Relaxed structures from a DFT study of F on O's site next to a vacancy of Si in Si2N2O (Cmc21)

They can include metastable forms and reference structures, such as a clean host or a free molecule. Learned potentials proposed many of the starting structures, and made any amorphous part.

A periodic cell (FN128O63Si127, charge -2, net moment 1 μB), relaxed in r2SCAN:
319
Lattice="8.8847 11.002 9.7119 8.8847 -11.002 -9.7119 0 16.503 -4.8559" pbc="T T T"
O 8.908 1.201 -12.379
O 8.885 6.667 -12.383
Si 7.314 6.333 -12.138
Si 10.456 6.333 -12.133
N 6.943 6.188 -10.465
N 10.83 6.186 -10.462
N 6.386 8.939 -10.465
N 11.384 8.929 -10.467
O 8.889 -6.676 -9.959
O 8.886 -1.159 -9.96
O 8.884 4.352 -9.96
O 8.887 9.847 -9.965
Si 7.31 -0.828 -9.712
Si 10.458 -0.828 -9.712
Si 7.313 4.677 -9.708
Si 10.454 4.681 -9.698
Si 6.018 7.43 -9.705
Si 11.755 7.428 -9.691
Si 7.318 10.179 -9.708
Si 10.462 10.167 -9.697
N 6.946 -6.179 -8.041
N 10.829 -6.185 -8.041
N 6.393 -3.424 -8.042
N 11.388 -3.435 -8.039
N 6.943 -0.679 -8.038
N 10.826 -0.685 -8.038
N 6.384 2.075 -8.037
N 11.38 2.069 -8.031
N 6.945 4.826 -8.035
N 10.827 4.818 -8.031
N 6.395 7.577 -8.034
N 11.39 7.568 -8.025
N 6.942 10.328 -8.038
N 10.831 10.305 -8.034
O 4.446 9.41 -7.553
O 8.89 -4.345 -7.532
O 8.885 1.154 -7.529
O 4.444 3.923 -7.529
O 13.322 3.905 -7.526
O 8.899 6.653 -7.528
O 13.318 9.41 -7.51
O 8.893 12.162 -7.549
Si 7.314 -4.666 -7.286
Si 10.46 -4.676 -7.28
Si 6.004 -1.919 -7.288
Si 11.759 -1.924 -7.282
Si 7.311 0.832 -7.285
Si 10.456 0.826 -7.277
Si 6.014 3.587 -7.282
Si 11.748 3.582 -7.267
Si 7.331 6.337 -7.278
Si 6.018 9.087 -7.277
Si 7.329 11.836 -7.279
Si 10.464 11.808 -7.264
Si 10.476 6.332 -7.243
Si 11.741 9.07 -7.219
N 6.945 -4.814 -5.612
N 10.833 -4.827 -5.611
N 6.38 -2.065 -5.611
N 11.385 -2.077 -5.611
N 6.944 0.687 -5.61
N 10.829 0.67 -5.606
N 6.378 3.44 -5.607
N 11.377 3.419 -5.598
N 6.945 6.193 -5.609
N 10.856 6.173 -5.592
N 2.526 8.941 -5.608
N 11.367 8.928 -5.568
N 15.297 8.946 -5.606
N 6.356 8.952 -5.599
N 1.944 11.695 -5.614
N 6.942 11.699 -5.61
N 10.839 11.668 -5.618
N 15.844 11.695 -5.605
N 2.499 14.444 -5.617
N 6.377 14.444 -5.608
N 11.39 14.42 -5.603
N 15.267 14.439 -5.609
O 8.869 9.835 -5.253
O 13.339 7.131 -5.177
O 4.443 -3.909 -5.099
O 13.331 -3.909 -5.112
O 8.882 -1.161 -5.11
O 4.443 1.593 -5.099
O 13.33 1.586 -5.116
O 8.88 4.342 -5.141
O 4.448 7.079 -5.096
O 4.437 12.603 -5.14
O 13.331 12.599 -5.099
O 8.884 15.342 -5.101
Si 6.014 -3.576 -4.855
Si 11.758 -3.587 -4.85
Si 7.312 -0.827 -4.858
Si 10.455 -0.84 -4.851
Si 6.015 1.929 -4.855
Si 7.323 4.681 -4.857
Si 2.882 7.425 -4.855
Si 14.882 7.434 -4.862
Si 1.591 10.181 -4.861
Si 7.348 10.18 -4.868
Si 16.229 10.18 -4.861
Si 2.876 12.935 -4.863
Si 6.007 12.927 -4.857
Si 14.893 12.924 -4.851
Si 1.568 15.68 -4.859
Si 7.317 15.675 -4.853
Si 16.196 15.678 -4.856
Si 11.757 1.915 -4.849
Si 10.453 4.681 -4.836
Si 6.02 7.434 -4.85
Si 10.429 10.16 -4.759
Si 11.742 12.889 -4.835
Si 10.462 15.654 -4.848
Si 11.769 7.448 -4.735
N 6.39 -3.428 -3.183
N 11.39 -3.447 -3.184
N 6.944 -0.678 -3.183
N 10.815 -0.706 -3.177
N 11.413 2.026 -3.171
N 2.498 2.071 -3.187
N 6.389 2.071 -3.181
N 15.263 2.073 -3.181
N 1.946 4.823 -3.182
N 6.943 4.825 -3.184
N 15.82 4.822 -3.18
N 2.512 7.577 -3.179
N 6.396 7.578 -3.179
N 15.275 7.578 -3.186
N 1.953 10.328 -3.183
N 6.987 10.344 -3.183
N 15.917 10.321 -3.175
N 10.579 10.367 -3.155
N 2.523 13.078 -3.184
N 6.324 13.071 -3.178
N 11.383 13.081 -3.173
N 15.279 13.074 -3.179
N 1.932 15.824 -3.184
N 6.942 15.823 -3.179
N 10.824 15.821 -3.174
N 15.833 15.824 -3.181
N 10.735 4.731 -3.149
N 11.523 7.405 -3.119
O 4.444 -1.589 -2.68
O 13.322 -1.594 -2.678
O 8.893 1.152 -2.673
O 4.444 3.905 -2.685
O 13.307 3.898 -2.673
O 8.898 6.643 -2.663
O 4.464 9.424 -2.682
F 13.468 9.514 -2.742
O 13.331 14.926 -2.674
O 4.434 14.954 -2.66
O 8.885 17.666 -2.671
O 8.837 12.393 -2.568
Si 2.871 -1.918 -2.438
Si 6.016 -1.92 -2.428
Si 11.751 -1.944 -2.417
Si 14.891 -1.919 -2.426
Si 1.569 0.829 -2.438
Si 7.321 0.831 -2.427
Si 10.464 0.808 -2.421
Si 16.194 0.834 -2.43
Si 2.875 3.58 -2.433
Si 6.019 3.587 -2.431
Si 11.729 3.56 -2.424
Si 14.877 3.586 -2.428
Si 1.575 6.336 -2.431
Si 7.344 6.338 -2.428
Si 10.503 6.337 -2.438
Si 16.2 6.335 -2.434
Si 2.895 9.09 -2.429
Si 6.047 9.101 -2.435
Si 14.953 9.094 -2.438
Si 1.588 11.841 -2.428
Si 10.394 11.816 -2.448
Si 16.224 11.844 -2.425
Si 7.325 11.872 -2.418
Si 2.87 14.592 -2.423
Si 6.002 14.587 -2.426
Si 11.755 14.57 -2.428
Si 14.895 14.584 -2.426
Si 7.314 17.333 -2.425
Si 10.457 17.326 -2.423
N 1.937 0.687 -0.76
N 6.948 0.686 -0.752
N 15.833 0.689 -0.753
N 2.509 3.435 -0.757
N 6.37 3.437 -0.753
N 15.262 3.439 -0.754
N 1.938 6.187 -0.755
N 6.946 6.18 -0.753
N 15.865 6.192 -0.754
N 2.511 8.938 -0.756
N 6.383 8.938 -0.754
N 15.265 8.933 -0.757
N 1.946 11.686 -0.752
N 6.907 11.679 -0.751
N 15.838 11.69 -0.753
N 2.488 14.438 -0.753
N 6.378 14.44 -0.751
N 15.272 14.438 -0.753
N 6.942 17.19 -0.751
N 6.382 19.94 -0.753
N 10.829 0.664 -0.747
N 11.383 3.408 -0.741
N 10.805 6.151 -0.734
N 10.777 11.733 -0.741
N 11.406 14.456 -0.744
N 10.82 17.192 -0.746
N 11.391 19.935 -0.747
N 11.496 8.953 -0.572
O 8.88 9.852 -0.267
O 4.442 1.584 -0.248
O 13.331 1.577 -0.241
O 8.874 4.298 -0.229
O 13.357 6.987 -0.23
O 4.446 7.09 -0.248
O 4.432 12.612 -0.24
O 13.325 12.603 -0.245
O 8.885 15.353 -0.239
O 4.442 18.099 -0.247
O 13.33 18.097 -0.238
O 8.884 20.84 -0.238
Si 11.783 7.388 -0.052
Si 10.469 10.182 -0.071
Si 2.872 1.922 -0.003
Si 6.014 1.924 -0.001
Si 11.756 1.907 0.006
Si 14.897 1.926 0.001
Si 1.573 4.672 -0.002
Si 7.315 4.671 0
Si 10.447 4.658 0.002
Si 16.203 4.676 -0.004
Si 2.877 7.424 -0.001
Si 6.022 7.426 -0.007
Si 14.893 7.412 -0.007
Si 7.325 10.179 -0.008
Si 2.864 12.933 0.009
Si 6.008 12.925 0.004
Si 11.74 12.92 -0.012
Si 14.89 12.926 -0.001
Si 7.313 15.676 0.003
Si 10.46 15.674 0.002
Si 6.011 18.43 0.007
Si 11.757 18.425 0.004
Si 7.312 21.179 0.004
Si 10.457 21.176 -0.001
N 2.501 2.067 1.671
N 6.383 2.07 1.674
N 11.397 2.055 1.684
N 15.272 2.074 1.674
N 6.94 4.822 1.676
N 10.808 4.793 1.686
N 11.436 7.528 1.675
N 6.386 7.571 1.672
N 6.95 10.323 1.675
N 10.803 10.316 1.658
N 6.379 13.074 1.679
N 11.397 13.074 1.677
N 6.939 15.826 1.677
N 10.824 15.824 1.68
N 6.386 18.58 1.677
N 11.388 18.572 1.68
N 6.935 21.328 1.675
N 10.827 21.323 1.676
O 4.441 3.907 2.179
O 13.327 3.907 2.185
O 8.892 6.66 2.18
O 4.445 9.41 2.18
O 13.325 9.423 2.185
O 8.885 12.183 2.188
O 8.884 17.665 2.178
O 8.885 23.164 2.173
Si 2.87 3.576 2.432
Si 6.014 3.582 2.429
Si 11.754 3.572 2.43
Si 14.899 3.585 2.429
Si 7.323 6.334 2.425
Si 10.47 6.324 2.413
Si 6.02 9.085 2.423
Si 11.745 9.07 2.382
Si 7.32 11.835 2.426
Si 10.459 11.823 2.406
Si 6.008 14.585 2.431
Si 11.758 14.58 2.425
Si 7.311 17.339 2.433
Si 10.454 17.333 2.43
Si 6 20.089 2.441
Si 11.764 20.085 2.425
Si 7.313 22.836 2.429
Si 10.457 22.837 2.422
N 6.951 6.188 4.102
N 10.822 6.18 4.1
N 6.384 8.938 4.101
N 11.383 8.932 4.079
N 6.948 11.689 4.103
N 10.824 11.688 4.092
N 6.383 14.44 4.104
N 11.39 14.442 4.103
N 6.955 17.194 4.108
N 10.822 17.194 4.107
O 8.884 9.844 4.612
O 8.885 15.344 4.617
O 8.912 20.85 4.579
O 8.883 26.35 4.602
Si 11.753 7.428 4.839
Si 10.462 10.172 4.837
Si 11.753 12.924 4.847
Si 6.016 7.426 4.854
Si 7.314 10.178 4.856
Si 6.012 12.927 4.854
Si 7.311 15.683 4.858
Si 10.456 15.678 4.856
N 6.384 7.574 6.529
N 11.384 7.574 6.52
N 6.939 10.323 6.53
N 10.828 10.323 6.518
O 8.882 12.161 7.03
O 8.89 17.661 7.017
